Relaxed structures: amorphous Ge20Se41Te39

A learned potential made each cell by melting and quenching, and DFT then relaxed it at 0 K.

A cell of the glass, with its volume free (Ge20Se41Te39), relaxed in r2SCAN+rVV10:
100
Lattice="14.9922 0 0 0 14.9922 0 0 0 14.9922" pbc="T T T"
Se 3.753 11.119 0.033
Ge 4.038 8.752 0.317
Se 2.118 7.472 0.568
Te 11.084 6.574 0.766
Ge 13.733 6.454 0.897
Se 7.938 4.501 1.147
Te 12.371 10.837 1.099
Te 12.347 0.572 1.52
Se 6.805 13.423 1.485
Ge 5.942 3.345 1.614
Se 3.968 4.682 1.6
Ge 5.361 0.284 1.684
Te 9.625 2.62 1.75
Se 3.103 14.559 1.867
Se 5.657 8.19 1.96
Ge 3.001 12.193 2.002
Se 10.669 12.46 2.021
Te 0.929 2.411 2.127
Se 0.617 12.169 2.152
Se 14.144 8.137 2.516
Ge 1.535 8.824 2.615
Te 0.017 4.952 2.659
Ge 4.367 6.521 3.094
Se 14.164 1.029 3.309
Se 6.035 1.772 3.414
Se 4.143 10.983 3.673
Se 7.794 10.807 3.789
Ge 7.247 13.125 3.79
Te 11.844 5.513 4.038
Ge 10.093 11.36 4.092
Se 2.541 7.196 4.356
Se 9.162 14.509 4.369
Ge 0.404 12.206 4.512
Se 11.366 9.442 4.636
Se 6.072 5.996 4.678
Se 13.205 12.957 4.998
Te 8.794 3.695 5.108
Te 9.52 6.367 5.288
Se 3.263 3.076 5.505
Se 0.287 10.003 5.479
Ge 3.814 12.358 5.558
Se 1.854 13.674 5.662
Te 5.776 14.04 5.703
Ge 13.033 10.717 5.816
Te 12.413 3.552 5.923
Se 10.019 12.951 5.903
Ge 4.964 4.581 6.237
Te 5.215 8.956 6.483
Te 14.924 4.336 6.648
Se 7.659 9.614 7.073
Te 7.072 3.305 7.206
Se 3.72 10.819 7.362
Te 3.569 1.716 7.656
Te 12.314 0.519 7.841
Se 12.441 10.825 8.105
Te 3.927 6.05 8.206
Te 14.905 1.168 8.339
Se 12.01 6.81 8.26
Ge 14.107 5.73 8.697
Te 0.569 7.914 9.026
Ge 13.091 8.75 9.095
Te 8.627 0.751 9.213
Te 8.128 6.085 9.245
Te 10.781 2.41 9.302
Ge 7.778 9.993 9.433
Se 8.896 12.102 9.435
Te 2.882 3.801 9.5
Se 5.704 13.941 9.545
Se 0.681 11.068 9.835
Se 5.516 10.041 10.143
Se 13.908 4.187 10.547
Te 0.548 14.445 10.465
Te 5.866 3.029 10.62
Te 9.169 8.218 10.698
Te 4.17 0.582 10.897
Ge 5.517 12.163 11.151
Te 8.565 4.336 11.297
Se 12.415 9.36 11.302
Ge 13.913 11.204 11.487
Te 12.651 13.493 11.555
Se 8.471 0.194 11.71
Te 2.927 8.188 11.698
Ge 8.893 12.801 11.726
Ge 2.002 10.668 11.806
Se 3.373 12.609 12.06
Te 12.551 5.459 12.316
Te 14.834 1.171 12.646
Te 5.378 4.737 12.717
Te 2.564 4.902 12.704
Te 10.965 1.748 13.01
Se 7.033 12.046 12.985
Se 10.771 12.36 13.061
Se 5.021 8.406 13.163
Te 2.29 2.154 13.369
Se 0.307 11.013 13.436
Te 14.627 6.928 13.483
Te 10.975 9.055 14.523
Se 5.526 1.77 14.831
Te 12.857 2.801 14.81
Se 9.413 0.855 14.929

A cell of the glass, with its volume free (Ge20Se41Te39), relaxed in r2SCAN+rVV10:
100
Lattice="14.8375 0 0 0 14.8375 0 0 0 14.8375" pbc="T T T"
Se 8.333 0.525 0.049
Ge 2.723 6.092 0.017
Ge 6.105 11 0.048
Te 1.719 11.505 0.269
Se 8.45 11.067 0.381
Ge 0.459 0.484 0.48
Se 5.594 13.23 0.627
Se 0.985 7.533 0.835
Ge 8.091 2.766 0.86
Ge 11.906 3.343 0.867
Ge 14.763 5.43 1.112
Se 2.853 0.563 1.238
Te 13.209 12.435 1.299
Se 4.846 9.543 1.44
Se 4.567 5.885 1.467
Ge 3.384 13.112 1.49
Se 9.83 4.228 1.57
Se 10.918 13.52 1.673
Te 11.292 7.999 1.829
Se 6.569 2.284 2.645
Se 14.584 14.09 2.592
Se 13.281 2.589 2.675
Te 3.236 4.344 3.209
Te 10.097 9.98 3.335
Te 7.252 7.644 3.403
Te 13.994 4.895 3.569
Te 5.75 10.079 3.758
Te 10.081 1.011 4.062
Te 1.854 1.616 4.094
Te 7.286 4.225 4.098
Te 12.669 10.687 4.074
Te 3.452 12.398 4.055
Te 8.458 13.475 4.273
Te 1.46 9.777 4.413
Se 0.567 7.347 4.84
Te 11.005 6.414 4.928
Te 4.43 0.013 4.969
Te 2.781 5.999 5.329
Te 12.276 12.934 5.485
Te 8.396 6.997 5.821
Te 8.908 2.632 5.861
Te 6.819 13.883 6.331
Te 1.16 2.646 6.539
Te 12.306 8.375 6.479
Te 4.918 2.738 6.864
Te 4.742 8.819 6.921
Ge 2.359 9.828 6.904
Se 5.546 5.206 7.034
Te 0.611 0.046 7.163
Te 11.79 1.872 7.33
Te 10.064 9.717 7.373
Se 0.594 8.692 8.084
Se 2.872 11.81 8.13
Se 13.923 5.315 8.214
Te 12.006 11.488 8.357
Se 9.886 5.238 8.672
Ge 11.964 4.054 8.757
Te 13.5 0.5 9.039
Te 9.441 13.917 9.027
Ge 5.889 1.966 9.177
Se 0.825 12.337 9.165
Se 4.303 0.2 9.266
Se 2.755 6.292 9.294
Se 6.269 11.233 9.311
Ge 5.142 5.688 9.355
Ge 4.782 9.215 9.577
Te 8.381 1.51 9.835
Se 6.577 7.418 9.92
Ge 0.329 10.132 9.959
Te 10.651 7.115 10.224
Ge 14.584 4.651 10.43
Te 2.056 3.418 10.524
Se 5.609 3.787 10.707
Te 12.752 10.261 10.845
Se 12.54 3.578 11.041
Se 9.284 10.362 11.272
Ge 2.074 7.271 11.396
Ge 9.243 12.746 11.398
Ge 5.723 11.97 11.456
Ge 3.606 0.232 11.555
Se 1.895 9.622 11.673
Se 1.428 1.144 11.785
Se 14.699 6.586 11.826
Se 3.521 12.749 12.006
Se 7.257 13.522 12.392
Se 11.183 13.457 12.63
Te 10.077 6.04 12.677
Se 5.381 1.139 12.843
Se 5.57 10.012 12.828
Se 3.847 6.744 12.89
Se 8.193 7.54 13.498
Ge 9.37 9.613 13.576
Se 0.705 13.37 13.715
Se 12.027 1.735 13.968
Se 7.059 4.094 14
Te 4.735 3.143 14.34
Te 11.858 9.408 14.337
Ge 10.58 14.783 14.514
Se 1.47 4.05 14.749
Se 12.744 5.342 14.704

A cell of the glass, with its volume free (Ge20Se41Te39), relaxed in r2SCAN+rVV10:
100
Lattice="14.9452 0 0 0 14.9452 0 0 0 14.9452" pbc="T T T"
Ge 9.463 3.106 0.25
Te 0.042 3.535 0.314
Te 1.897 5.508 0.794
Te 3.625 1.505 0.857
Ge 1.911 14.459 0.918
Te 14.637 7.274 1.065
Se 14.507 14.889 1.247
Te 7.008 13.7 1.281
Te 5.738 9.637 1.459
Te 0.85 9.728 1.526
Te 9.104 8.847 1.804
Ge 12.073 11.114 2.076
Se 11.618 8.775 2.335
Te 5.365 4.8 2.384
Se 10.22 12.55 2.436
Te 6.923 1.386 2.546
Se 2.791 12.958 2.54
Te 9.507 2.802 2.827
Te 11.814 4.666 2.964
Te 14.333 3.546 3.051
Ge 14.221 0.804 3.444
Te 2.94 2.053 3.448
Se 13.539 11.982 3.747
Te 6.071 6.936 3.928
Te 7.01 11.657 4.089
Se 11.99 0.646 4.225
Te 1.01 9.945 4.27
Ge 11.578 13.249 4.269
Ge 2.637 14.526 4.328
Te 8.785 6.671 4.566
Te 3.169 8.181 4.573
Se 7.086 0.226 4.87
Se 0.448 14.773 5.246
Te 4.588 11.44 5.391
Te 11.803 6.797 5.584
Se 1.419 4.295 5.684
Te 9.149 10.785 5.784
Se 6.176 4.028 6.243
Se 3.871 13.745 6.218
Se 10.43 12.903 6.325
Ge 7.363 1.984 6.441
Se 9.598 2.833 6.361
Ge 8.396 4.903 6.478
Se 14.943 7.59 6.813
Ge 2.391 7.739 7.03
Se 12.421 4.825 7.091
Ge 14.729 5.251 7.154
Se 3.531 2.017 7.55
Te 11.196 8.77 7.516
Se 14.031 11.054 7.482
Se 6.743 8.475 7.573
Ge 2.525 4.139 7.802
Se 3.809 6.143 8.134
Se 2.677 9.876 8.111
Ge 8.911 7.885 8.423
Se 7.139 0.771 8.468
Se 13.576 14.787 8.574
Se 9.007 5.54 8.696
Se 6.497 12 8.774
Se 0.568 4.329 9.171
Ge 0.506 10.024 9.153
Ge 13.613 12.523 9.284
Ge 5.06 1.588 9.397
Ge 6.717 9.804 9.577
Se 14.831 7.921 10.088
Se 11.6 11.761 10.274
Se 8.906 9.257 10.374
Se 1.41 1.169 10.55
Ge 14 0.882 10.673
Se 0.441 11.811 10.737
Te 4.163 14.395 10.716
Te 5.792 3.727 10.767
Se 10.185 0.16 10.867
Se 12.916 2.964 10.946
Te 6.673 13.338 10.966
Te 11.329 6.533 11.206
Te 3.261 4.597 11.347
Se 5.278 9.003 11.337
Se 9.084 3.333 11.427
Te 3.449 10.764 11.357
Ge 11.532 13.485 11.888
Ge 10.964 2.091 12.028
Se 7.124 6.343 11.954
Ge 9.268 5.508 12.414
Se 13.661 14.366 12.51
Te 2.124 2.452 12.659
Te 14.815 8.081 12.654
Te 12.073 8.597 12.994
Se 1.78 13.395 13.749
Te 7.631 0.03 13.804
Se 10.663 12.666 13.916
Te 8.881 9.024 13.994
Te 3.738 11.659 14.069
Te 6.848 11.092 14.213
Se 11.237 1.744 14.36
Se 7.218 2.444 14.491
Te 12.88 11.444 14.539
Te 6.029 5.805 14.738
Se 9.74 5.412 14.766
Te 4.218 7.872 14.859

A cell of the glass, with its volume free (Ge20Se41Te39), relaxed in r2SCAN+rVV10:
100
Lattice="14.8795 0 0 0 14.8795 0 0 0 14.8795" pbc="T T T"
Se 11.902 13.144 0.103
Se 5.025 8.481 0.164
Ge 7.02 4.995 0.296
Se 8.24 14.008 0.424
Se 12.16 7.681 0.506
Se 6.954 2.65 0.7
Ge 6.253 12.772 0.694
Ge 13.081 1.712 0.779
Te 2.717 4.77 0.776
Te 13.365 4.367 0.901
Se 4.845 14.554 1.526
Ge 10.356 6.598 1.654
Te 10.898 0.869 1.791
Te 0.241 0.558 1.931
Se 6.342 10.893 2.126
Te 2.029 12.055 2.291
Se 6.114 5.77 2.357
Te 13.018 9.871 2.4
Se 11.527 4.836 2.743
Te 2.028 9.356 2.739
Ge 6.419 3.452 2.872
Te 0.855 4.961 2.895
Se 9.082 8.054 3.024
Se 9.92 11.976 3.289
Ge 10.701 9.728 3.586
Se 4.492 2.359 3.773
Ge 7.672 11.817 3.904
Se 13.306 11.954 3.944
Te 14.237 1.896 4.184
Se 8.296 2.927 4.204
Se 2.9 5.985 4.182
Te 6.915 14.223 4.469
Te 3.901 9.219 4.787
Te 11.742 0.815 4.857
Te 1.727 12.957 4.92
Ge 3.84 4.105 5.217
Te 4.236 11.948 5.27
Se 7.21 10.135 5.557
Te 13.395 5.187 5.848
Ge 13.194 10.581 5.847
Se 11.202 9.266 5.871
Se 0.21 9.14 5.992
Se 5.783 5.435 6.101
Ge 8.033 4.243 6.189
Se 9.569 5.992 6.165
Te 8.704 0.054 6.625
Se 2.582 2.913 6.809
Te 10.159 12.667 7.074
Te 11.236 4.006 7.176
Ge 8.171 11.112 7.549
Te 12.736 1.31 7.593
Se 1.826 6.754 7.639
Se 13.505 11.836 7.832
Se 8.224 2.948 8.101
Ge 14.478 5.976 8.058
Ge 0.405 10.257 8.075
Se 3.546 14.332 8.115
Se 2.587 11.145 8.325
Ge 2.278 4.605 8.476
Ge 5.608 5.919 8.526
Te 5.405 1.15 8.564
Se 5.25 8.278 8.551
Se 6.254 12.052 8.656
Se 9.173 9.336 8.791
Se 13.081 7.624 8.985
Te 1.227 14.731 9.098
Se 0.217 4.119 9.544
Se 7.758 5.795 9.473
Ge 7.354 8.152 9.716
Te 10.664 1.014 9.76
Se 4.185 4.604 9.87
Te 7.102 14.152 9.865
Te 14.842 9.005 10.318
Te 11.51 4.294 10.51
Te 2.379 11.212 10.85
Te 11.754 13.593 10.881
Te 10.149 6.502 11.347
Se 1.216 13.563 11.338
Te 9.521 12.204 11.592
Se 3.597 8.076 11.713
Se 11.592 8.595 11.686
Se 7.417 8.811 12.017
Te 8.936 1.485 12.308
Te 5.053 14.526 12.297
Te 0.323 6.129 12.407
Ge 5.59 7.582 12.922
Te 10.982 3.017 13.2
Se 5.757 5.207 13.162
Te 5.456 11.95 13.173
Se 13.061 1.483 13.252
Te 13.056 11.311 13.491
Te 1.063 3.721 13.799
Ge 2.942 8.869 13.885
Ge 11.321 9.401 13.894
Te 2.514 11.449 14.118
Ge 9.747 12.503 14.211
Te 3.221 0.098 14.474
Te 0.598 7.864 14.471
Se 9.081 5.992 14.598
Se 9.32 10.217 14.863

A cell of the glass, with its volume free (Ge20Se41Te39), relaxed in r2SCAN+rVV10:
100
Lattice="14.8181 0 0 0 14.8181 0 0 0 14.8181" pbc="T T T"
Te 8.656 11.431 0.078
Se 6.301 4.383 0.203
Ge 8.466 5.442 0.169
Te 12.425 9.627 0.243
Se 0.794 12.592 0.195
Ge 4.966 6.321 0.293
Te 1.535 1.882 0.721
Te 10.056 3.519 0.913
Te 13.793 2.85 1.006
Te 0.323 6.818 1.249
Se 6.419 1.336 1.449
Ge 5.083 12.813 1.459
Se 7.191 13.928 1.473
Te 8.549 7.552 1.749
Te 1.252 9.451 1.681
Te 12.135 0.866 2.015
Te 10.311 11.683 2.237
Te 5.49 10.415 2.366
Se 4.561 6.948 2.534
Te 3.153 3.263 2.563
Te 12.746 6.837 2.616
Se 3.518 13.966 2.795
Ge 4.67 1.199 3.103
Se 14.071 13.634 3.209
Ge 6.798 6.471 3.375
Te 9.847 4.188 3.638
Se 9.167 0.079 3.988
Te 7.157 3.967 4.038
Se 0.937 12.033 3.97
Te 13.267 4.699 4.277
Te 8.559 10.968 4.347
Te 4.011 10.3 4.671
Se 1.502 7.124 4.833
Se 12.495 10.421 4.893
Ge 14.221 0.007 5.276
Se 1.417 1.287 5.257
Se 5.524 1.308 5.348
Te 7.049 14.029 5.331
Se 7.064 7.684 5.457
Se 4.49 4.636 5.639
Se 12.446 1.566 5.673
Ge 14.489 11.345 5.832
Ge 10.395 0.323 5.963
Ge 14.515 6.114 6.018
Ge 10.526 11.114 6.069
Ge 2.711 5.957 6.504
Te 5.75 10.543 6.813
Ge 5.816 6.206 6.872
Se 12.826 7.42 7.03
Se 14.281 13.33 7.127
Te 9.844 5.375 7.19
Se 1.077 9.952 7.163
Se 10.893 13.15 7.237
Ge 2.153 0.55 7.413
Se 8.986 1.53 7.471
Se 0.947 4.752 7.516
Se 2.657 13.038 7.547
Se 9.63 9.551 7.655
Te 5.222 13.093 7.829
Se 4.001 7.32 7.962
Se 3.847 1.958 8.367
Ge 14.158 8.868 8.353
Te 7.445 5.053 8.544
Te 10.59 3.126 8.697
Se 0.421 1.065 9.014
Se 12.996 10.804 9.119
Te 8.706 13.504 9.539
Ge 10.872 9.892 9.667
Se 0.381 7.656 10.098
Ge 2.269 1.992 10.155
Se 7.048 8.268 10.18
Se 11.25 7.687 10.489
Te 11.339 0.416 10.658
Te 3.589 9.628 10.915
Se 5.185 5.246 11.036
Te 6.601 14.577 10.972
Se 1.754 4.081 11.129
Te 6.287 10.485 11.226
Se 2.285 11.745 11.314
Te 9.692 11.494 11.398
Te 13.458 2.084 11.558
Ge 13.367 7.921 11.624
Se 7.808 1.887 11.778
Se 2.777 0.438 11.896
Te 11.704 4.219 11.939
Ge 6.714 6.78 12.053
Ge 3.66 4.207 12.545
Se 8.842 5.836 12.659
Te 13.792 10.21 12.769
Te 9.785 0.785 12.946
Te 13.38 5.937 13.345
Te 4.339 1.803 13.406
Te 14.615 14.59 13.481
Ge 2.488 11.622 13.707
Se 5.83 8.118 13.791
Te 10.004 9.148 13.84
Se 4.619 12.71 13.934
Se 2.853 5.677 14.224
Se 2.643 9.314 14.322
Te 12.16 13.964 14.579

A cell of the glass, with its volume free (Ge20Se41Te39), relaxed in r2SCAN+rVV10:
100
Lattice="14.9024 0 0 0 14.9024 0 0 0 14.9024" pbc="T T T"
Te 0.078 10.444 0.283
Se 5.025 0.484 0.48
Ge 10.222 8.92 0.493
Ge 3.218 4.212 0.674
Se 8.183 7.69 0.735
Te 1.644 6.285 0.846
Se 2.008 2.363 1.535
Te 5.956 11.104 1.613
Te 13.731 8.566 1.741
Se 5.287 4.34 1.848
Te 12.129 4.688 1.957
Se 1.601 13.592 2.065
Te 12.406 0.44 2.249
Ge 5.656 2.003 2.226
Se 8.022 2.078 2.513
Te 14.351 12.319 2.535
Te 11.124 9.8 2.772
Te 9.774 12.918 2.78
Se 5.164 13.099 2.99
Se 2.74 10.092 3.189
Te 8.034 10.689 3.418
Te 11.291 2.591 3.56
Ge 2.955 12.442 3.66
Ge 2.597 2.719 3.81
Se 9.429 5.832 3.819
Se 13.175 6.198 3.997
Te 5.944 7.743 3.999
Te 8.423 0.201 4.142
Se 4.544 1.345 4.232
Te 0.533 9.744 4.402
Se 3.014 4.941 4.495
Se 0.559 1.774 4.572
Te 14.026 13.788 5.128
Ge 11.25 6.156 5.349
Ge 7.725 6.419 5.328
Se 10.298 12.472 5.56
Se 12.505 11.769 5.665
Se 1.635 8.023 6.106
Te 2.381 13.128 6.134
Te 1.15 5.506 6.271
Se 7.085 4.407 6.42
Te 5.039 8.864 6.39
Se 11.755 4.229 6.746
Se 10.94 8.114 6.696
Se 4.748 12.442 6.93
Te 7.374 10.234 7.038
Te 0.608 2.318 7.061
Ge 8.589 7.94 7.073
Te 6.335 14.442 7.442
Se 9.197 1.462 7.596
Te 3.316 1.812 7.617
Se 12.532 0.201 8.127
Se 4.14 5.932 8.417
Ge 6.476 5.427 8.474
Te 14.172 6.35 8.977
Se 14.625 12.28 8.956
Te 11.305 4.97 9.119
Te 2.727 9.342 9.074
Ge 10.402 0.129 9.19
Se 7.973 7.081 9.215
Te 13.797 9.057 9.335
Ge 9.432 3.069 9.388
Te 3.274 3.801 9.501
Te 9.527 12.609 9.508
Se 3.263 13.375 9.913
Ge 13.981 14.41 9.867
Ge 1.736 11.575 10.017
Te 7.061 13.71 9.989
Te 6.811 3.379 10.107
Se 0.698 1.223 10.244
Te 5.044 9.838 10.461
Se 10.147 1.521 11.093
Te 0.204 5.316 11.376
Se 4.838 0.902 11.551
Te 12.884 8.404 12.013
Se 13.022 14.38 12.037
Se 8.099 9.654 12.226
Ge 3.421 14.002 12.193
Se 1.438 10.929 12.281
Ge 7.364 4.65 12.396
Se 9.402 5.858 12.403
Ge 0.014 0.882 12.49
Te 12.041 10.991 12.477
Ge 3.782 10.529 12.642
Te 12.609 4.28 12.826
Se 5.84 6.388 12.939
Se 3.593 3.729 13.282
Te 2.108 7.325 13.293
Ge 7.893 7.554 13.288
Se 4.799 12.525 13.474
Ge 5.226 2.018 13.605
Ge 9.784 10.632 13.672
Se 1.669 14.562 13.698
Se 7.477 2.764 13.813
Te 14.586 2.896 14.076
Se 3.967 8.944 14.367
Te 9.128 12.956 14.57
Se 10.773 3.364 14.692
Se 12 7.476 14.707
Te 10.884 0.782 14.799
